Relaxed structures: TiN(001) on VN(110) (rock salt structure)

The metal film is strained to fit the substrate, and the learned potential PET-MAD placed it. DFT then relaxed the substrate's upper half and the film's two nearest planes, with the rest of the film rigid.

The substrate's slab alone (42 N and 42 V atoms), relaxed in r2SCAN+rVV10:
84
Lattice="-5.788 4.0927 0 -8.682 -8.1855 0 0 0 26.7721" pbc="T T F"
N -13.018 -4.092 5.5
N -10.124 -4.092 5.5
N -7.23 -4.091 5.5
N -10.124 0.001 5.5
N -7.23 0.001 5.5
N -4.336 0.001 5.5
N -1.442 0.001 5.5
V -10.125 -6.138 5.753
V -7.231 -6.138 5.753
V -10.125 -2.046 5.753
V -7.231 -2.046 5.753
V -4.337 -2.046 5.753
V -7.231 2.047 5.753
V -4.337 2.047 5.753
V -14.462 -4.096 6.801
V -11.568 -4.096 6.801
V -8.674 -4.096 6.801
V -5.78 -4.096 6.801
V -8.674 -0.004 6.801
V -5.78 -0.004 6.801
V -2.886 -0.004 6.801
N -8.679 -6.143 6.971
N -11.573 -2.05 6.971
N -8.679 -2.05 6.971
N -5.785 -2.05 6.971
N -2.891 -2.05 6.971
N -5.785 2.043 6.971
N -2.891 2.043 6.971
V -10.129 -6.139 8.432
V -7.235 -6.139 8.432
N -13.023 -4.093 8.432
N -10.129 -4.093 8.432
N -7.235 -4.093 8.432
N -4.341 -4.093 8.432
V -10.129 -2.046 8.432
V -7.235 -2.046 8.432
V -4.341 -2.046 8.432
N -7.235 0 8.432
N -4.341 0 8.432
N -1.447 0 8.432
V -7.235 2.046 8.432
V -4.341 2.046 8.432
V -8.678 -4.167 9.79
V -5.783 -4.227 9.8
V -11.586 -3.971 9.809
V -2.877 -0.116 9.81
V -8.678 0.107 9.797
V -5.801 0.123 9.807
V -5.783 4.005 9.796
N -8.668 -6.183 9.899
N -11.58 -2.051 9.925
N -2.887 -2.052 9.927
N -8.702 -2.039 9.882
N -5.77 -2.049 9.858
N -2.909 2.048 9.857
N -5.793 2.06 9.926
N -13.02 -4.066 11.322
N -10.126 -4.106 11.3
N -7.236 -4.102 11.303
N -1.457 -0.063 11.324
N -10.129 -0.021 11.308
N -4.344 0.004 11.304
N -7.236 0.055 11.317
V -10.193 -6.186 11.398
V -7.204 -2.018 11.379
V -4.441 -2.056 11.472
V -4.253 2.065 11.468
V -7.245 -6.121 11.622
V -10.084 -2.073 11.558
V -7.25 2.043 11.725
V -8.683 -8.07 12.538
V -11.559 -4.292 12.55
V -8.686 -4.091 12.537
V -5.791 -3.904 12.542
V -8.689 -0.185 12.539
V -5.777 -0.143 12.541
V -2.92 0.172 12.55
N -11.559 -2.048 12.711
N -8.726 -6.103 12.836
N -2.943 -2.059 12.75
N -5.748 2.054 12.766
N -11.559 -6.148 12.94
N -8.641 -2.12 12.854
N -5.817 -2.032 12.915

The substrate's slab alone (42 N and 42 V atoms), relaxed in r2SCAN+rVV10:
84
Lattice="-5.788 4.0927 0 -8.682 -8.1855 0 0 0 26.7721" pbc="T T F"
N -13.018 -4.092 5.5
N -10.124 -4.092 5.5
N -7.23 -4.091 5.5
N -10.124 0.001 5.5
N -7.23 0.001 5.5
N -4.336 0.001 5.5
N -1.442 0.001 5.5
V -10.125 -6.138 5.753
V -7.231 -6.138 5.753
V -10.125 -2.046 5.753
V -7.231 -2.046 5.753
V -4.337 -2.046 5.753
V -7.231 2.047 5.753
V -4.337 2.047 5.753
V -14.462 -4.096 6.801
V -11.568 -4.096 6.801
V -8.674 -4.096 6.801
V -5.78 -4.096 6.801
V -8.674 -0.004 6.801
V -5.78 -0.004 6.801
V -2.886 -0.004 6.801
N -8.679 -6.143 6.971
N -11.573 -2.05 6.971
N -8.679 -2.05 6.971
N -5.785 -2.05 6.971
N -2.891 -2.05 6.971
N -5.785 2.043 6.971
N -2.891 2.043 6.971
V -10.129 -6.139 8.432
V -7.235 -6.139 8.432
N -13.023 -4.093 8.432
N -10.129 -4.093 8.432
N -7.235 -4.093 8.432
N -4.341 -4.093 8.432
V -10.129 -2.046 8.432
V -7.235 -2.046 8.432
V -4.341 -2.046 8.432
N -7.235 0 8.432
N -4.341 0 8.432
N -1.447 0 8.432
V -7.235 2.046 8.432
V -4.341 2.046 8.432
V -11.575 -4.099 9.808
V -8.681 -4.099 9.808
V -5.787 -4.099 9.808
V -8.681 -0.006 9.808
V -5.787 -0.006 9.808
V -2.893 -0.006 9.808
V -5.787 4.086 9.808
N -8.683 -6.144 9.898
N -11.577 -2.051 9.898
N -8.683 -2.051 9.898
N -5.789 -2.051 9.898
N -2.895 -2.051 9.898
N -5.789 2.042 9.898
N -2.895 2.042 9.898
N -13.025 -4.097 11.313
N -10.131 -4.097 11.313
N -7.237 -4.097 11.313
N -10.131 -0.004 11.313
N -7.237 -0.004 11.313
N -4.343 -0.004 11.313
N -1.449 -0.004 11.313
V -10.134 -6.143 11.513
V -7.241 -6.143 11.513
V -10.134 -2.05 11.513
V -7.241 -2.05 11.513
V -4.346 -2.05 11.513
V -7.241 2.043 11.513
V -4.346 2.043 11.513
V -11.579 -4.096 12.534
V -8.685 -4.096 12.534
V -5.791 -4.096 12.534
V -8.685 -0.003 12.534
V -5.791 -0.003 12.534
V -2.897 -0.003 12.534
V -0.003 -0.003 12.534
N -8.686 -6.142 12.807
N -11.58 -2.049 12.807
N -8.686 -2.049 12.807
N -5.792 -2.049 12.807
N -2.898 -2.049 12.807
N -5.792 2.044 12.807
N -2.898 2.044 12.807

The strained film alone (36 N and 36 Ti atoms), relaxed in r2SCAN+rVV10:
72
Lattice="-5.788 4.0927 0 -8.682 -8.1855 0 0 0 26.7721" pbc="T T F"
N -8.236 -6.217 15.065
N -12.417 -4.853 15.065
N -5.664 -4.853 15.065
N -9.844 -3.488 15.065
N -7.272 -2.124 15.065
N -4.699 -0.76 15.065
N -8.88 0.604 15.065
N -2.127 0.604 15.065
N -6.307 1.969 15.065
Ti -10.326 -5.535 15.211
Ti -7.754 -4.171 15.211
Ti -11.934 -2.806 15.211
Ti -5.182 -2.806 15.211
Ti -9.362 -1.442 15.211
Ti -2.609 -1.442 15.211
Ti -6.789 -0.078 15.211
Ti -4.217 1.286 15.211
Ti -5.825 4.015 15.211
Ti -8.236 -6.217 17.207
N -10.326 -5.535 17.179
Ti -12.417 -4.853 17.207
Ti -5.664 -4.853 17.207
N -7.754 -4.171 17.179
Ti -9.844 -3.489 17.207
N -11.934 -2.806 17.179
N -5.181 -2.806 17.179
Ti -7.272 -2.124 17.207
N -9.362 -1.442 17.179
N -2.609 -1.442 17.179
Ti -4.699 -0.76 17.207
N -6.789 -0.078 17.179
Ti -8.879 0.604 17.207
Ti -2.127 0.604 17.207
N -4.217 1.286 17.179
Ti -6.307 1.968 17.207
N -5.825 4.015 17.179
N -8.237 -6.217 19.29
Ti -10.327 -5.535 19.29
N -12.417 -4.853 19.29
N -5.664 -4.853 19.29
Ti -7.755 -4.171 19.29
N -9.845 -3.489 19.29
Ti -11.935 -2.806 19.29
Ti -5.182 -2.806 19.29
N -7.272 -2.124 19.29
Ti -9.362 -1.442 19.29
Ti -2.61 -1.442 19.29
N -4.7 -0.76 19.29
Ti -6.79 -0.078 19.29
N -8.88 0.604 19.29
N -2.127 0.604 19.29
Ti -4.217 1.286 19.29
N -6.308 1.968 19.29
Ti -5.825 4.015 19.29
Ti -8.237 -6.217 21.403
N -10.327 -5.535 21.403
Ti -12.417 -4.853 21.403
Ti -5.665 -4.853 21.403
N -7.755 -4.171 21.403
Ti -9.845 -3.489 21.403
N -11.935 -2.806 21.403
N -5.182 -2.806 21.403
Ti -7.272 -2.124 21.403
N -9.362 -1.442 21.403
N -2.61 -1.442 21.403
Ti -4.7 -0.76 21.403
N -6.79 -0.078 21.403
Ti -8.88 0.604 21.403
Ti -2.127 0.604 21.403
N -4.217 1.286 21.403
Ti -6.308 1.968 21.403
N -5.825 4.015 21.403
